Relaxed surfaces of Y2SeS (R3m)

Miller indices refer to the conventional cell with roughly a = 3.9 Å, c = 20.7 Å. A slab's termination, or an adsorbate's site, needn't be the most stable one. Unless it was free, the lattice is the bulk crystal's, which may come from another functional.

A (01-12) slab (5 S, 5 Se and 10 Y atoms), relaxed in r2SCAN with the first 8 atoms held:
20
Lattice="3.9091 0 0 0 7.2306 0 0 0 29.8412" pbc="T T F"
S 1.955 3.361 11.964
Y 0 1.507 12.543
Se 0 6.194 14.082
Y 1.955 4.058 14.568
S 0 2.304 15.18
Y 1.955 0.45 15.759
Se 1.955 5.137 17.299
Y 0 3.001 17.785
Se 0 1.001 7.707
Y 1.955 6.279 8.33
S 0 4.432 8.635
Y 1.955 2.565 9.282
Se 1.955 0.022 10.938
Y 0 5.099 11.349
S 1.955 1.247 18.389
Y 0 6.612 19
Se 0 4.027 20.534
Y 1.955 1.865 20.968
S 0 0.233 21.824
Y 1.955 5.628 21.911

A (01-15) slab (6 S, 6 Se and 12 Y atoms), relaxed in r2SCAN with the first 8 atoms held:
24
Lattice="3.9091 0 0 1.9545 8.8895 0 0 0 28.8954" pbc="T T F"
Y 1.955 7.537 12.882
S 1.955 0.585 13.014
Y 3.909 2.441 13.078
Se 1.955 4.608 13.397
Y 3.909 5.388 15.498
S 1.955 7.326 15.63
Y 1.955 0.292 15.694
Se 3.909 2.459 16.013
S 1.955 4.839 7.554
Y 3.909 2.952 7.814
Y 3.909 6.671 8.003
Se 0 0.002 8.054
Y 1.955 0.746 10.224
S 3.909 2.689 10.439
Y 1.955 4.586 10.397
Se 3.909 6.741 10.799
Y 1.955 3.222 18.156
S 3.909 5.172 18.233
Y 1.955 7.039 18.357
Se 1.955 0.333 18.606
Y 3.909 1.131 20.57
Y 3.909 4.967 20.858
S 1.955 3.023 21.08
Se 1.955 7.076 21.247

A (10-14) slab (6 S, 6 Se and 12 Y atoms), relaxed in r2SCAN with the first 10 atoms held:
24
Lattice="3.9091 0 0 0 8.2196 0 0 0 31.1989" pbc="T T F"
S 0 1.244 12.232
Y 0 3.715 13.308
Y 1.955 0.542 14.043
Se 0 6.524 14.163
S 1.955 3.103 15.061
Y 1.955 5.575 16.138
Y 0 2.401 16.873
Se 1.955 0.164 16.993
S 0 4.962 17.89
Y 0 7.434 18.967
Y 0 7.968 7.719
Se 0 2.693 8.388
Y 1.955 5.016 8.434
S 1.955 7.598 9.477
Y 1.955 1.855 10.427
Y 0 6.881 11.237
Se 1.955 4.645 11.331
Y 1.955 4.281 19.736
Se 0 2.023 19.877
S 1.955 6.94 20.739
Y 1.955 1.189 22.051
Y 0 6.009 22.399
Se 1.955 3.991 22.68
S 0 0.202 23.527

A (01-18) slab (7 S, 7 Se and 14 Y atoms), relaxed in r2SCAN with the first 10 atoms held:
28
Lattice="3.9091 0 0 0 11.344 0 0 0 29.4761" pbc="T T F"
S 1.955 10.119 12.325
Y 0 0.566 12.815
Se 1.955 2.601 13.626
Y 1.955 5.569 13.8
S 0 7.425 14.375
Y 1.955 9.216 14.865
Se 0 11.251 15.676
Y 0 2.875 15.85
S 1.955 4.731 16.425
Y 0 6.521 16.915
Y 0 2.279 7.822
S 1.955 4.193 8.072
Y 0 5.893 8.89
Se 1.955 7.985 9.445
Y 1.955 10.94 9.672
S 0 1.392 10.293
Y 1.955 3.229 10.746
Se 0 5.264 11.598
Y 0 8.246 11.707
Se 1.955 8.603 17.665
Y 1.955 0.175 17.903
S 0 2.124 18.498
Y 1.955 3.983 19.206
Se 0 6.014 19.747
Y 0 8.887 19.745
S 1.955 10.516 20.702
Y 0 1.149 20.95
Se 1.955 2.905 21.801

A (02-21) slab (7 S, 7 Se and 14 Y atoms), relaxed in r2SCAN with the first 10 atoms held:
28
Lattice="3.9091 0 0 -1.9545 13.7849 0 0 0 27.4212" pbc="T T F"
Se 1.955 8.437 11.74
S 1.955 11.943 12.028
Y 0 6.474 12.711
Y 0 10.274 13.023
Se 1.955 1.406 13.427
S 1.955 4.912 13.715
Y 1.955 13.228 14.398
Y 0 3.243 14.71
Se 0 8.16 15.114
S 0 11.666 15.402
Y 0 0.104 7.876
Se 0 8.648 8.384
S 0 12.206 8.55
Y 1.955 6.901 9.436
Y 1.955 10.55 9.577
Se 0 1.699 10.103
S 0 5.197 10.231
Y 0 13.508 11.015
Y 1.955 3.545 11.332
Y 1.955 6.212 16.128
Y 1.955 9.993 16.459
Se 0 1.057 16.861
S 0 4.691 17.201
Y 1.955 2.959 17.755
Y 0 12.838 17.772
Se 1.955 7.866 18.507
S 1.955 11.464 19.031
Y 0 9.619 19.411

A (02-21) slab (7 S, 7 Se and 14 Y atoms), relaxed in r2SCAN with the first 10 atoms held:
28
Lattice="3.9091 0 0 -1.9545 13.7849 0 0 0 27.3969" pbc="T T F"
Y 0 6.474 11.995
Y 0 10.274 12.307
Se 1.955 1.406 12.711
S 1.955 4.912 12.999
Y 1.955 13.228 13.682
Y 0 3.243 13.994
Se 0 8.16 14.398
S 0 11.666 14.686
Y 1.955 6.196 15.369
Y 1.955 9.997 15.681
Se 0 8.742 7.72
Y 1.955 6.942 8.739
Y 1.955 10.457 9.025
Se 0 1.684 9.39
S 0 5.223 9.51
Y 0 13.579 10.232
Y 1.955 3.513 10.553
Se 1.955 8.451 11.101
S 1.955 11.988 11.31
Se 0 1.09 16.238
S 0 4.648 16.346
Y 0 12.826 17.029
Y 1.955 3.039 17.218
Se 1.955 7.817 17.804
S 1.955 11.467 18.267
Y 0 5.76 18.761
Y 0 9.689 18.758
S 1.955 4.197 19.592

A (10-11) slab (5 S, 5 Se and 10 Y atoms), relaxed in r2SCAN with the first 9 atoms held:
20
Lattice="3.9091 0 0 -1.9545 6.9614 0 0 0 31.3847" pbc="T T F"
S 1.955 6.235 12.343
Se 1.955 2.764 12.913
Y 0 4.858 13.713
Y 0 1.094 14.331
S 0 6.784 15.684
Se 0 3.313 16.254
Y 1.955 5.406 17.054
Y 1.955 1.643 17.672
S 0 0.371 19.024
Y 0 0.173 7.833
S 0 5.675 8.899
Se 0 2.252 9.614
Y 1.955 4.363 10.331
Y 1.955 0.554 10.973
Se 1.955 3.831 19.589
Y 0 5.925 20.414
Y 0 2.175 21.068
S 1.955 0.968 22.502
Se 0 4.353 22.947
Y 1.955 6.278 23.354

A (10-13) slab (11 S, 11 Se and 22 Y atoms), relaxed in r2SCAN with the first 18 atoms held:
44
Lattice="3.9091 0 0 -1.9545 22.9747 0 0 0 27.0861" pbc="T T F"
S 1.955 15.487 11.338
Y 1.955 9.651 11.699
Se 1.955 4.176 11.881
Y 0 6.411 12.037
S 0 0.67 12.351
Y 1.955 17.808 12.711
Se 1.955 12.333 12.893
Y 0 14.568 13.05
S 0 8.827 13.363
Y 0 2.99 13.723
Se 1.955 20.49 13.905
Y 0 22.725 14.062
S 0 16.984 14.375
Y 0 11.147 14.735
Se 0 5.672 14.918
Y 1.955 7.907 15.074
S 1.955 2.166 15.387
Y 0 19.304 15.748
Y 0 0.216 7.824
Y 0 7.978 8.706
Se 0 2.794 8.779
Y 1.955 4.983 9.057
S 0 22.063 9.257
Y 0 16.076 9.671
Se 0 10.76 9.762
Y 1.955 13.028 10.056
S 1.955 7.364 10.399
Y 1.955 1.513 10.638
Se 0 18.845 10.805
Y 1.955 21.191 10.984
Se 0 13.772 15.981
Y 1.955 16.021 16.128
S 1.955 10.375 16.41
Y 0 1.07 16.933
Se 0 22.016 16.92
Y 1.955 4.503 16.97
S 1.955 18.563 17.49
Y 0 9.237 17.941
Se 1.955 7.2 17.956
Y 1.955 12.621 18.017
S 0 3.351 18.324
Y 0 17.249 18.795
Se 1.955 15.282 19.034
S 0 11.474 19.374

A (0 1 -1 11) slab (7 S, 7 Se and 14 Y atoms), relaxed in r2SCAN with the first 12 atoms held:
28
Lattice="3.9091 0 0 1.9545 14.187 0 0 0 27.8125" pbc="T T F"
S 3.909 11.861 11.765
Se 3.909 4.234 11.967
Y 1.955 13.562 12.509
Y 3.909 7.146 12.568
S 1.955 8.899 13.405
Se 1.955 1.272 13.606
Y 3.909 10.6 14.148
Y 1.955 4.184 14.207
S 3.909 5.937 15.044
Se 1.955 12.497 15.245
Y 3.909 1.222 15.846
Y 1.955 7.638 15.788
Y 3.909 1.828 7.828
S 1.955 3.687 8.342
Y 3.909 13.079 9.292
Y 3.909 5.255 9.381
S 3.909 0.587 10.154
Se 1.955 7.229 10.254
Y 1.955 2.352 10.85
Y 1.955 10.092 10.903
S 1.955 3.016 16.725
Se 3.909 9.606 16.784
Y 3.909 12.414 17.314
Y 3.909 4.802 17.786
Se 1.955 6.608 18.389
S 1.955 13.94 18.455
Y 1.955 1.659 19.019
Se 3.909 3.236 20.132

A (11-20) slab (7 S, 7 Se and 14 Y atoms), relaxed in r2SCAN:
28
Lattice="6.7707 0 0 2.2569 6.8693 0 0 0 27.0272" pbc="T T F"
Se 4.625 1.781 7.582
S 4.508 5.469 7.574
Y 2.254 6.839 7.783
Y 6.554 3.831 7.911
Y 3.444 3.794 9.538
Y 3.426 0.018 9.573
Se 1.152 1.854 9.575
S 7.923 5.37 9.638
Y 6.76 3.814 11.545
Y 6.77 0.011 11.55
Se 4.512 1.882 11.563
S 4.506 5.403 11.559
Y 3.378 0.021 13.514
Se 1.129 1.891 13.514
Y 3.377 3.806 13.514
S 7.894 5.403 13.514
Y 6.77 0.011 15.477
Se 4.512 1.882 15.464
Y 6.76 3.814 15.482
S 4.506 5.403 15.468
S 7.923 5.37 17.39
Y 3.426 0.018 17.454
Se 1.152 1.854 17.452
Y 3.444 3.794 17.489
Y 6.554 3.831 19.116
Y 2.254 6.839 19.244
Se 4.625 1.781 19.446
S 4.508 5.469 19.453

A (10-12) slab (10 S, 10 Se and 20 Y atoms), relaxed in r2SCAN with the first 18 atoms held:
40
Lattice="3.9091 0 0 0 21.6918 0 0 0 26.9745" pbc="T T F"
S 1.955 6.883 11.326
Se 0 10.42 11.352
Y 1.955 12.612 11.82
Y 0 15.867 11.938
S 0 0.005 12.399
Se 1.955 3.542 12.424
Y 0 5.733 12.892
Y 1.955 8.989 13.01
S 1.955 14.818 13.471
Se 0 18.355 13.496
Y 1.955 20.547 13.964
Y 0 2.11 14.082
S 0 7.94 14.543
Se 1.955 11.477 14.568
Y 0 13.668 15.036
Y 1.955 16.924 15.155
S 1.955 1.062 15.615
Se 0 4.599 15.641
Y 0 0.213 7.824
Y 1.955 14.981 8.892
S 1.955 20.611 9.091
Se 0 2.618 9.156
Y 1.955 4.73 9.709
Y 0 7.813 9.81
S 0 13.716 10.191
Se 1.955 17.321 10.317
Y 0 19.535 10.709
Y 1.955 1.096 10.821
Y 1.955 6.758 16.153
Y 0 10.051 16.291
Se 1.955 19.442 16.697
S 0 15.969 16.781
Y 0 21.44 16.99
Y 1.955 3.106 17.495
Se 0 12.511 17.793
S 1.955 9.06 17.893
Y 1.955 14.475 17.891
S 0 1.793 18.696
Se 1.955 5.577 18.903
Y 0 7.559 18.98
